Relaxed structures from a DFT study of the reaction Hf(NMe2)3* → Hf(NMe2)2* + NMe2* (further dissociation; following Hf(NMe2)4 → Hf(NMe2)3* + NMe2*; the grafted Hf is bonded to three O of the surface) on bare monoclinic ZrO2(-111)

They can include metastable forms and reference structures, such as a clean host or a free molecule. Learned potentials proposed many of the starting structures, and made any amorphous part.

A slab (C8H24HfN4O72Zr36), relaxed in r2SCAN+rVV10 with the first 36 atoms held:
145
Lattice="11.9703 0 0 -4.9808 11.1149 0 0 0 27.5" pbc="T T F"
O 8.003 3.232 6
O 2.352 6.937 6
O -3.298 10.642 6
O 10.682 0.442 6.446
O 5.031 4.147 6.446
O -0.619 7.852 6.446
O 4.436 0.532 6.537
O -1.214 4.237 6.537
O 5.106 7.942 6.537
O 8.232 0.659 6.926
Zr 9.528 2.347 6.899
O 2.582 4.364 6.926
Zr 3.877 6.052 6.899
O -3.069 8.069 6.926
Zr -1.773 9.757 6.899
O 1.8 2.027 7.142
O 8.12 5.732 7.142
O 2.47 9.437 7.142
Zr 3.832 2.599 7.155
Zr -1.819 6.304 7.155
Zr 4.501 10.009 7.155
Zr 6.307 0.128 7.431
Zr 0.589 0.353 7.428
Zr 0.657 3.833 7.431
Zr 6.909 4.058 7.428
Zr 6.976 7.538 7.431
Zr 1.258 7.763 7.428
O 5.876 2.143 7.948
O 0.226 5.848 7.948
O 6.546 9.553 7.948
O -0.562 2.257 8.149
O 5.758 5.962 8.149
O 0.108 9.667 8.149
O 8.593 3.098 8.498
O 2.943 6.803 8.498
O -2.708 10.508 8.498
O 3.766 2.954 9.147
O -1.875 6.66 9.127
O 4.437 10.344 9.134
O 6.684 0.214 9.505
O 1.053 3.925 9.533
O 7.358 7.615 9.513
O 0.254 0.302 9.742
O 6.558 3.989 9.734
O 0.904 7.715 9.733
Zr 5.525 2.067 10.042
Zr -0.096 5.786 10.086
Zr 6.199 9.471 10.062
O 4.246 0.466 10.235
O -1.391 4.161 10.199
Zr -0.262 2.29 10.279
Zr 6.053 5.979 10.263
O 4.932 7.865 10.265
Zr 0.374 9.707 10.297
Zr 8.634 3.58 10.493
Zr 2.959 7.277 10.514
Zr -2.684 11.013 10.526
O 9.739 1.707 10.562
O 4.088 5.435 10.582
O -1.575 9.134 10.6
Zr 8.473 0.116 10.744
Zr 2.782 3.872 10.813
Zr -2.83 7.512 10.752
O 8.107 5.568 11.04
O 2.445 9.292 11.022
O 1.798 1.893 11.092
O 7.289 1.926 11.31
O 1.673 5.749 11.331
O -4.006 9.385 11.307
O -1.148 6.601 11.641
O 5.23 10.373 11.644
O 4.572 2.962 11.667
O -0.278 2.722 12.302
O 6.054 6.315 12.316
O 0.407 10.141 12.353
O 8.882 3.585 12.604
O -2.424 11.043 12.712
O 3.267 7.514 12.817
O 2.441 3.803 12.9
O -3.26 7.399 12.863
O 3.158 11.079 12.901
Zr 2.03 9.261 13.186
Zr 7.801 5.413 13.286
Zr 1.441 1.869 13.362
Zr 7.661 2.009 13.373
Zr -3.682 9.436 13.359
Zr 4.529 3.269 13.64
Zr 2.025 5.859 13.627
O 0.724 7.648 13.555
O 0.243 0.148 13.738
O 6.578 3.775 13.726
Zr -1.257 6.955 13.72
Zr 5.247 10.81 13.687
O 0.083 5.221 13.788
O 6.26 8.909 13.757
O 5.764 1.405 13.917
Zr -1.188 3.54 13.884
Zr 5.226 7.025 13.935
Zr -0.683 10.979 14.099
O 9.57 1.693 14.242
O 4.081 5.26 14.186
O -1.805 9.023 14.185
O 3.292 1.788 14.321
O 9.574 5.312 14.32
O 0.343 2.677 14.803
O 6.79 6.302 14.803
O 1.099 9.838 14.905
N 4.209 9.843 15.33
O 2.174 6.777 15.485
H 7.783 0.307 15.612
H 5.73 8.437 15.86
Hf 0.888 8.116 15.978
H -3.106 10.446 16.042
N -0.906 6.963 16.071
H 0.2 5.149 16.241
C 4.759 8.806 16.21
C 3.445 10.763 16.194
N -1.059 10.944 16.216
H 4.061 7.967 16.364
H 2.166 1.016 16.497
H -2.997 7.017 16.458
H -2.174 8.599 16.493
H -1.53 5.024 16.635
C -2.44 11.102 16.623
H 5.797 0.618 16.743
H 4.489 1.827 16.709
C -0.638 5.662 16.708
C -2.078 7.548 16.746
H 9.105 0.263 16.799
H 2.783 10.213 16.874
C 4.738 0.776 16.956
H 4.971 9.202 17.211
H -2.585 10.826 17.681
H -0.413 5.795 17.773
H -1.968 7.461 17.834
H 4.595 0.676 18.041
H 2.84 6.847 18.038
N 1.329 8.3 17.955
H -0.232 9.665 18.274
C 2.338 7.564 18.689
C 0.587 9.194 18.823
H 3.098 8.236 19.118
H 1.223 9.993 19.235
H 1.892 7.01 19.527
H 0.156 8.648 19.675

A slab (C8H24HfN4O72Zr36), relaxed in r2SCAN+rVV10 with the first 36 atoms held:
145
Lattice="11.9703 0 0 -4.9808 11.1149 0 0 0 27.5" pbc="T T F"
O 8.003 3.232 6
O 2.352 6.937 6
O -3.298 10.642 6
O 10.682 0.442 6.446
O 5.031 4.147 6.446
O -0.619 7.852 6.446
O 4.436 0.532 6.537
O -1.214 4.237 6.537
O 5.106 7.942 6.537
O 8.232 0.659 6.926
Zr 9.528 2.347 6.899
O 2.582 4.364 6.926
Zr 3.877 6.052 6.899
O -3.069 8.069 6.926
Zr -1.773 9.757 6.899
O 1.8 2.027 7.142
O 8.12 5.732 7.142
O 2.47 9.437 7.142
Zr 3.832 2.599 7.155
Zr -1.819 6.304 7.155
Zr 4.501 10.009 7.155
Zr 6.307 0.128 7.431
Zr 0.589 0.353 7.428
Zr 0.657 3.833 7.431
Zr 6.909 4.058 7.428
Zr 6.976 7.538 7.431
Zr 1.258 7.763 7.428
O 5.876 2.143 7.948
O 0.226 5.848 7.948
O 6.546 9.553 7.948
O -0.562 2.257 8.149
O 5.758 5.962 8.149
O 0.108 9.667 8.149
O 8.593 3.098 8.498
O 2.943 6.803 8.498
O -2.708 10.508 8.498
O 3.773 2.957 9.141
O -1.884 6.673 9.128
O 4.436 10.362 9.141
O 6.696 0.202 9.522
O 1.047 3.884 9.501
O 7.359 7.632 9.521
O 0.263 0.305 9.739
O 6.565 4.005 9.74
O 0.915 7.734 9.739
Zr 5.551 2.07 10.037
Zr -0.085 5.761 10.05
Zr 6.164 9.486 10.094
O 4.256 0.475 10.235
O -1.388 4.176 10.207
O 4.897 7.864 10.223
Zr -0.267 2.277 10.278
Zr 6.045 6.006 10.269
Zr 0.401 9.72 10.312
Zr 8.629 3.603 10.495
Zr 2.935 7.254 10.518
Zr -2.674 11.018 10.504
O 9.744 1.725 10.571
O 4.1 5.424 10.612
O -1.565 9.151 10.606
Zr -2.838 7.537 10.74
Zr 8.522 0.108 10.805
Zr 2.776 3.866 10.787
O 1.807 1.889 11.108
O 8.102 5.603 11.066
O 2.465 9.282 11.104
O 1.634 5.671 11.24
O 7.308 1.954 11.303
O -3.993 9.405 11.323
O -1.09 6.661 11.623
O 4.563 2.941 11.655
O 5.226 10.334 11.677
O -0.269 2.715 12.304
O 6.091 6.544 12.284
O 0.432 10.183 12.369
O 8.92 3.623 12.592
O 3.07 7.305 12.718
O -2.332 11.053 12.728
O 2.456 3.821 12.905
O -3.159 7.459 12.891
O 8.128 0.034 12.952
Zr 7.732 5.526 13.324
Zr 2.192 9.226 13.258
Zr 1.436 1.862 13.355
Zr 7.728 2.071 13.354
Zr -3.664 9.485 13.353
O 0.264 0.174 13.645
Zr 4.548 3.362 13.599
O 6.59 3.855 13.64
Zr -1.21 6.811 13.628
O 0.056 5.199 13.67
Zr 2.059 5.777 13.706
Zr 4.44 0.072 13.902
O 5.798 1.546 13.924
Zr -1.208 3.503 13.873
Zr 5.158 7.231 13.894
O 6.486 8.927 13.91
O 0.751 7.685 14.001
Zr 5.199 10.728 14.009
O 4.169 5.313 14.09
O 3.325 1.844 14.348
O 9.552 1.766 14.301
O 9.565 5.325 14.337
O -1.6 8.997 14.323
O 3.979 9.033 14.294
O 0.377 2.72 14.801
O 6.702 6.376 14.795
O 1.159 10.064 14.882
Hf -0.148 8.769 15.657
N 2.234 6.166 15.792
H 2.478 4.072 15.953
H -3.058 10.417 15.965
H 2.311 8.257 16.068
N 5.394 10.682 16.093
N -0.969 10.722 16.245
H 10.884 1.597 16.327
H 0.157 5.284 16.323
N -1.055 6.995 16.341
H 8.794 6.74 16.374
H 4.983 8.638 16.367
H 2.366 0.924 16.494
C 2.654 4.988 16.533
C 2.204 7.322 16.638
H -2.64 8.402 16.625
C -2.365 10.978 16.604
H -1.564 4.975 16.665
H 5.912 0.358 16.798
H 3.72 5.024 16.807
C -0.725 5.664 16.829
C -2.395 7.356 16.837
C 10.822 0.68 16.906
H 4.599 1.55 16.87
C 5.423 9.485 16.895
C 4.861 0.499 17.053
H 6.45 9.2 17.187
H -0.145 0.498 17.328
H 1.3 7.368 17.3
H 3.049 7.354 17.343
H 2.068 4.863 17.455
H -2.583 10.682 17.639
H 10.146 0.841 17.761
H 4.854 9.615 17.831
H -0.534 5.681 17.911
H -2.45 7.232 17.925
H 4.723 0.312 18.126

A slab (C8H24HfN4O72Zr36), relaxed in r2SCAN+rVV10 with the first 36 atoms held:
145
Lattice="11.9703 0 0 -4.9808 11.1149 0 0 0 27.5" pbc="T T F"
O 8.003 3.232 6
O 2.352 6.937 6
O -3.298 10.642 6
O 10.682 0.442 6.446
O 5.032 4.147 6.446
O -0.619 7.852 6.446
O 4.436 0.532 6.537
O -1.214 4.237 6.537
O 5.106 7.942 6.537
O 8.232 0.659 6.926
Zr 9.528 2.347 6.899
O 2.582 4.364 6.926
Zr 3.877 6.052 6.899
O -3.069 8.069 6.926
Zr -1.773 9.757 6.899
O 1.8 2.027 7.142
O 8.12 5.732 7.142
O 2.47 9.437 7.142
Zr 3.832 2.599 7.155
Zr -1.819 6.304 7.155
Zr 4.501 10.009 7.155
Zr 6.307 0.128 7.431
Zr 0.589 0.353 7.428
Zr 0.657 3.833 7.431
Zr 6.909 4.058 7.428
Zr 6.976 7.538 7.431
Zr 1.258 7.762 7.428
O 5.876 2.143 7.948
O 0.226 5.848 7.948
O 6.546 9.553 7.948
O -0.562 2.257 8.149
O 5.758 5.962 8.149
O 0.108 9.667 8.149
O 8.593 3.098 8.498
O 2.943 6.803 8.498
O -2.708 10.508 8.498
O 3.772 2.956 9.141
O -1.884 6.673 9.127
O 4.435 10.361 9.141
O 6.696 0.202 9.522
O 1.047 3.884 9.501
O 7.359 7.632 9.521
O 0.263 0.305 9.739
O 6.564 4.005 9.74
O 0.915 7.734 9.739
Zr 5.551 2.07 10.037
Zr -0.085 5.761 10.05
Zr 6.164 9.486 10.094
O 4.256 0.475 10.236
O -1.387 4.175 10.208
O 4.897 7.864 10.225
Zr -0.267 2.277 10.278
Zr 6.045 6.006 10.269
Zr 0.401 9.72 10.313
Zr 8.628 3.603 10.495
Zr 2.934 7.254 10.519
Zr -2.674 11.018 10.504
O 9.743 1.725 10.569
O 4.099 5.424 10.61
O -1.565 9.151 10.605
Zr -2.838 7.537 10.739
Zr 8.522 0.108 10.806
Zr 2.776 3.867 10.787
O 1.807 1.889 11.108
O 8.102 5.603 11.066
O 2.465 9.282 11.106
O 1.633 5.671 11.24
O 7.308 1.953 11.304
O -3.992 9.405 11.322
O -1.09 6.662 11.622
O 4.564 2.942 11.655
O 5.226 10.335 11.677
O -0.271 2.712 12.304
O 6.089 6.537 12.285
O 0.431 10.181 12.37
O 8.918 3.622 12.592
O 3.068 7.305 12.72
O -2.333 11.053 12.727
O 2.456 3.821 12.904
O -3.16 7.458 12.889
O 8.127 0.034 12.954
Zr 7.73 5.524 13.324
Zr 2.19 9.226 13.26
Zr 1.436 1.863 13.353
Zr 7.728 2.07 13.356
Zr -3.663 9.483 13.352
O 0.265 0.173 13.649
Zr 4.548 3.361 13.599
O 6.591 3.853 13.645
Zr -1.211 6.81 13.628
O 0.056 5.199 13.668
Zr 2.058 5.776 13.707
Zr 4.438 0.071 13.902
O 5.797 1.545 13.923
Zr -1.209 3.502 13.873
Zr 5.157 7.23 13.894
O 6.484 8.923 13.896
O 0.75 7.685 14.003
Zr 5.203 10.724 14.009
O 4.168 5.311 14.091
O 3.325 1.844 14.348
O 9.552 1.767 14.304
O 9.564 5.324 14.336
O -1.602 8.994 14.32
O 3.979 9.033 14.295
O 0.38 2.724 14.799
O 6.701 6.376 14.795
O 1.155 10.066 14.886
Hf -0.152 8.769 15.658
N 2.235 6.167 15.793
H 2.483 4.074 15.957
H -3.073 10.395 15.956
H 2.315 8.257 16.07
N 5.411 10.665 16.089
N -0.987 10.718 16.242
H 11.028 1.55 16.286
H 0.161 5.289 16.325
N -1.061 6.993 16.34
H 8.79 6.722 16.375
H 4.932 8.64 16.383
H 2.337 0.908 16.48
C 2.656 4.99 16.536
C 2.198 7.324 16.638
H -2.657 8.389 16.615
C -2.386 10.964 16.593
H -1.559 4.971 16.663
H 5.882 0.374 16.799
H 3.721 5.027 16.813
C -0.725 5.665 16.829
C -2.403 7.347 16.833
C 10.867 0.661 16.889
H 4.555 1.55 16.874
C 5.391 9.479 16.907
C 4.83 0.503 17.054
H 6.404 9.168 17.217
H 1.285 7.373 17.288
H -0.14 0.423 17.374
H 3.032 7.352 17.356
H 2.068 4.865 17.457
H -2.606 10.67 17.629
H 10.159 0.901 17.7
H 4.813 9.639 17.834
H -0.536 5.682 17.912
H -2.458 7.229 17.922
H 4.693 0.31 18.126
